Relaxed surfaces of Cu6InO8 (Fm-3m)

Miller indices refer to the conventional cell with roughly a = 9.2 Å. A slab's termination, or an adsorbate's site, needn't be the most stable one. Unless it was free, the lattice is the bulk crystal's, which may come from another functional.

A (110) slab (18 Cu, 3 In and 24 O atoms, net moment 2.5 μB), relaxed in r2SCAN with the first 23 atoms held:
45
Lattice="6.4576 0 0 0 9.1425 0 0 0 24.4751" pbc="T T F"
O 3.229 3.224 10.385
O 3.229 5.833 10.406
Cu 1.614 2.26 10.609
Cu 4.843 2.26 10.609
Cu 1.614 6.832 10.609
Cu 4.843 6.832 10.609
O 0 1.297 10.833
O 0 7.83 10.812
O 1.376 3.24 12.212
O 5.082 3.24 12.212
Cu 0 4.541 12.227
In 3.229 4.541 12.227
O 1.376 5.842 12.242
O 5.082 5.842 12.242
Cu 0 9.112 12.227
O 0 1.252 13.642
O 0 7.785 13.621
Cu 1.614 2.25 13.845
Cu 4.843 2.25 13.845
Cu 1.614 6.822 13.845
Cu 4.843 6.822 13.845
O 3.229 3.249 14.048
O 3.229 5.858 14.069
O 0 1.613 7.385
Cu 1.642 2.408 7.645
Cu 4.815 2.408 7.645
O 3.229 3.385 7.586
Cu 3.229 4.557 9.012
O 1.81 7.801 9.008
O 4.647 7.801 9.008
In 0 9.126 8.98
O 1.922 1.183 9.091
O 4.536 1.183 9.091
Cu 3.229 9.002 9.069
O 1.927 1.172 15.382
O 4.531 1.172 15.382
Cu 3.229 4.526 15.44
O 1.805 7.795 15.434
O 4.653 7.795 15.434
Cu 3.229 8.995 15.388
In 0 9.115 15.475
Cu 1.645 2.396 16.821
Cu 4.812 2.396 16.821
O 3.229 3.385 16.893
O 0 1.604 17.07

A (110) slab (18 Cu, 3 In and 24 O atoms, net moment 2.4 μB), relaxed in r2SCAN with the first 26 atoms held:
45
Lattice="6.4576 0 0 0 9.1425 0 0 0 24.4751" pbc="T T F"
O 0 1.613 6.135
O 3.229 3.385 6.336
Cu 1.642 2.408 6.395
Cu 4.815 2.408 6.395
In 0 9.126 7.73
O 1.922 1.183 7.841
O 4.536 1.183 7.841
Cu 3.229 4.557 7.762
O 1.81 7.801 7.758
O 4.647 7.801 7.758
Cu 3.229 9.002 7.819
O 3.229 3.224 9.135
O 3.229 5.833 9.156
Cu 1.614 2.26 9.359
Cu 4.843 2.26 9.359
Cu 1.614 6.832 9.359
Cu 4.843 6.832 9.359
O 0 1.297 9.583
O 0 7.83 9.562
O 1.376 3.24 10.962
O 5.082 3.24 10.962
Cu 0 4.541 10.977
In 3.229 4.541 10.977
O 1.376 5.842 10.992
O 5.082 5.842 10.992
Cu 0 9.112 10.977
O 0 7.753 12.347
O 0 1.231 12.373
Cu 1.624 2.179 12.517
Cu 4.834 2.179 12.517
Cu 1.61 6.806 12.634
Cu 4.847 6.806 12.634
O 3.229 3.149 12.712
O 3.229 5.792 12.9
O 1.926 1.136 14.079
O 4.532 1.136 14.079
Cu 3.229 8.961 14.131
Cu 3.229 4.395 14.169
O 1.797 7.768 14.216
O 4.661 7.768 14.216
In 0 9.074 14.217
Cu 1.643 2.31 15.559
Cu 4.815 2.31 15.559
O 3.229 3.277 15.633
O 0 1.518 15.811

A (110) slab (18 Cu, 3 In and 24 O atoms, net moment 2.5 μB), relaxed in r2SCAN with the first 26 atoms held:
45
Lattice="6.4576 0 0 0 9.1425 0 0 0 24.4751" pbc="T T F"
O 0 1.604 6.155
O 3.229 3.385 6.332
Cu 1.645 2.396 6.404
Cu 4.812 2.396 6.404
O 1.927 1.172 7.843
O 4.531 1.172 7.843
Cu 3.229 4.526 7.785
O 1.805 7.795 7.791
O 4.653 7.795 7.791
Cu 3.229 8.995 7.837
In 0 9.115 7.75
O 3.229 3.249 9.177
O 3.229 5.858 9.156
Cu 1.614 2.25 9.38
Cu 4.843 2.25 9.38
Cu 1.614 6.822 9.38
Cu 4.843 6.822 9.38
O 0 1.252 9.583
O 0 7.785 9.605
O 1.376 3.24 11.013
O 5.082 3.24 11.013
Cu 0 4.541 10.998
In 3.229 4.541 10.998
O 1.376 5.842 10.983
O 5.082 5.842 10.983
Cu 0 9.112 10.998
O 0 1.263 12.385
O 0 7.789 12.385
Cu 1.632 2.188 12.546
Cu 4.825 2.188 12.546
Cu 1.606 6.817 12.641
Cu 4.851 6.817 12.641
O 3.229 3.158 12.788
O 3.229 5.811 12.887
O 1.924 1.141 14.084
O 4.533 1.141 14.084
Cu 3.229 8.961 14.148
Cu 3.229 4.477 14.205
O 1.797 7.77 14.241
O 4.66 7.77 14.241
In 0 9.083 14.238
Cu 1.643 2.339 15.554
Cu 4.815 2.339 15.554
O 3.229 3.301 15.618
O 0 1.549 15.816

A (110) slab with H2O added as an adsorbate (18 Cu, 2 H, 3 In and 25 O atoms, net moment 2.9 μB), relaxed in r2SCAN with the first 26 atoms held:
48
Lattice="6.4576 0 0 0 9.1425 0 0 0 24.4751" pbc="T T F"
O 0 1.604 6.155
O 3.229 3.385 6.332
Cu 1.645 2.396 6.404
Cu 4.812 2.396 6.404
O 1.927 1.172 7.843
O 4.531 1.172 7.843
Cu 3.229 4.526 7.785
O 1.805 7.795 7.791
O 4.653 7.795 7.791
Cu 3.229 8.995 7.837
In 0 9.115 7.75
O 3.229 3.249 9.177
O 3.229 5.858 9.156
Cu 1.614 2.25 9.38
Cu 4.843 2.25 9.38
Cu 1.614 6.822 9.38
Cu 4.843 6.822 9.38
O 0 1.252 9.583
O 0 7.785 9.605
O 1.376 3.24 11.013
O 5.082 3.24 11.013
Cu 0 4.541 10.998
In 3.229 4.541 10.998
O 1.376 5.842 10.983
O 5.082 5.842 10.983
Cu 0 9.112 10.998
O 0 1.277 12.374
O 0 7.807 12.389
Cu 1.634 2.196 12.555
Cu 4.823 2.196 12.555
Cu 1.606 6.807 12.637
Cu 4.852 6.807 12.637
O 3.229 3.18 12.835
O 3.229 5.797 12.848
O 1.92 1.099 14.054
O 4.538 1.099 14.054
Cu 3.229 8.927 14.156
In 0 9.057 14.233
Cu 3.229 4.466 14.275
O 1.785 7.719 14.301
O 4.673 7.719 14.301
H 2.484 6.522 15.279
H 3.973 6.522 15.279
Cu 1.646 2.228 15.573
Cu 4.811 2.228 15.573
O 3.229 5.933 15.594
O 3.229 3.142 15.653
O 0 1.441 15.831

A (110) slab with H2O added as an adsorbate (18 Cu, 2 H, 3 In and 25 O atoms, net moment 2.2 μB), relaxed in r2SCAN with the first 26 atoms held:
48
Lattice="6.4576 0 0 0 9.1425 0 0 0 24.4751" pbc="T T F"
O 0 1.613 6.135
O 3.229 3.385 6.336
Cu 1.642 2.408 6.395
Cu 4.815 2.408 6.395
In 0 9.126 7.73
O 1.922 1.183 7.841
O 4.536 1.183 7.841
Cu 3.229 4.557 7.762
O 1.81 7.801 7.758
O 4.647 7.801 7.758
Cu 3.229 9.002 7.819
O 3.229 3.224 9.135
O 3.229 5.833 9.156
Cu 1.614 2.26 9.359
Cu 4.843 2.26 9.359
Cu 1.614 6.832 9.359
Cu 4.843 6.832 9.359
O 0 1.297 9.583
O 0 7.83 9.562
O 1.376 3.24 10.962
O 5.082 3.24 10.962
Cu 0 4.541 10.977
In 3.229 4.541 10.977
O 1.376 5.842 10.992
O 5.082 5.842 10.992
Cu 0 9.112 10.977
O 0 1.249 12.365
O 0 7.772 12.357
Cu 1.633 2.188 12.521
Cu 4.825 2.188 12.521
Cu 1.606 6.795 12.625
Cu 4.851 6.795 12.625
O 3.229 3.181 12.776
O 3.229 5.799 12.853
O 1.925 1.081 14.034
O 4.533 1.081 14.034
Cu 3.229 8.913 14.133
In 0 9.047 14.203
Cu 3.229 4.426 14.25
O 1.786 7.702 14.277
O 4.672 7.702 14.277
H 2.486 6.489 15.247
H 3.972 6.489 15.247
Cu 1.647 2.198 15.562
Cu 4.811 2.198 15.562
O 3.229 3.112 15.639
O 3.229 5.902 15.563
O 0 1.414 15.812

A (110) slab with NH3 added as an adsorbate (18 Cu, 3 H, 3 In, 1 N and 24 O atoms, net moment 2.3 μB), relaxed in r2SCAN with the first 26 atoms held:
49
Lattice="6.4576 0 0 0 9.1425 0 0 0 24.4751" pbc="T T F"
O 0 1.613 6.135
O 3.229 3.385 6.336
Cu 1.642 2.408 6.395
Cu 4.815 2.408 6.395
In 0 9.126 7.73
O 1.922 1.183 7.841
O 4.536 1.183 7.841
Cu 3.229 4.557 7.762
O 1.81 7.801 7.758
O 4.647 7.801 7.758
Cu 3.229 9.002 7.819
O 3.229 3.224 9.135
O 3.229 5.833 9.156
Cu 1.614 2.26 9.359
Cu 4.843 2.26 9.359
Cu 1.614 6.832 9.359
Cu 4.843 6.832 9.359
O 0 1.297 9.583
O 0 7.83 9.562
O 1.376 3.24 10.962
O 5.082 3.24 10.962
Cu 0 4.541 10.977
In 3.229 4.541 10.977
O 1.376 5.842 10.992
O 5.082 5.842 10.992
Cu 0 9.112 10.977
O 0 7.761 12.346
O 0 1.25 12.363
Cu 1.633 2.191 12.521
Cu 4.825 2.19 12.521
Cu 1.61 6.796 12.625
Cu 4.846 6.796 12.624
O 3.229 3.181 12.781
O 3.228 5.796 12.87
O 1.922 1.094 14.038
O 4.536 1.094 14.038
Cu 3.229 8.925 14.123
In 0 9.049 14.181
Cu 3.229 4.395 14.269
O 1.783 7.726 14.256
O 4.674 7.725 14.256
H 2.428 6.411 15.448
H 4.03 6.408 15.457
Cu 1.646 2.155 15.601
Cu 4.812 2.155 15.601
N 3.227 5.792 15.634
O 3.229 3.074 15.696
O 0 1.366 15.848
H 3.221 5.411 16.572

A (110) slab with NH3 added as an adsorbate (18 Cu, 3 H, 3 In, 1 N and 24 O atoms, net moment 2.8 μB), relaxed in r2SCAN with the first 26 atoms held:
49
Lattice="6.4576 0 0 0 9.1425 0 0 0 24.4751" pbc="T T F"
O 0 1.604 6.155
O 3.229 3.385 6.332
Cu 1.645 2.396 6.404
Cu 4.812 2.396 6.404
O 1.927 1.172 7.843
O 4.531 1.172 7.843
Cu 3.229 4.526 7.785
O 1.805 7.795 7.791
O 4.653 7.795 7.791
Cu 3.229 8.995 7.837
In 0 9.115 7.75
O 3.229 3.249 9.177
O 3.229 5.858 9.156
Cu 1.614 2.25 9.38
Cu 4.843 2.25 9.38
Cu 1.614 6.822 9.38
Cu 4.843 6.822 9.38
O 0 1.252 9.583
O 0 7.785 9.605
O 1.376 3.24 11.013
O 5.082 3.24 11.013
Cu 0 4.541 10.998
In 3.229 4.541 10.998
O 1.376 5.842 10.983
O 5.082 5.842 10.983
Cu 0 9.112 10.998
O 0 1.277 12.374
O 0 7.798 12.378
Cu 1.633 2.201 12.559
Cu 4.824 2.202 12.559
Cu 1.611 6.808 12.637
Cu 4.848 6.808 12.637
O 3.228 3.184 12.84
O 3.229 5.794 12.863
O 1.917 1.113 14.063
O 4.54 1.114 14.063
Cu 3.228 8.941 14.147
In 0 9.063 14.215
Cu 3.228 4.438 14.291
O 1.783 7.744 14.278
O 4.673 7.744 14.277
H 2.423 6.443 15.483
H 4.025 6.451 15.47
Cu 1.645 2.197 15.609
Cu 4.813 2.196 15.611
O 3.23 3.111 15.713
N 3.228 5.829 15.661
O 0 1.407 15.867
H 3.236 5.456 16.601
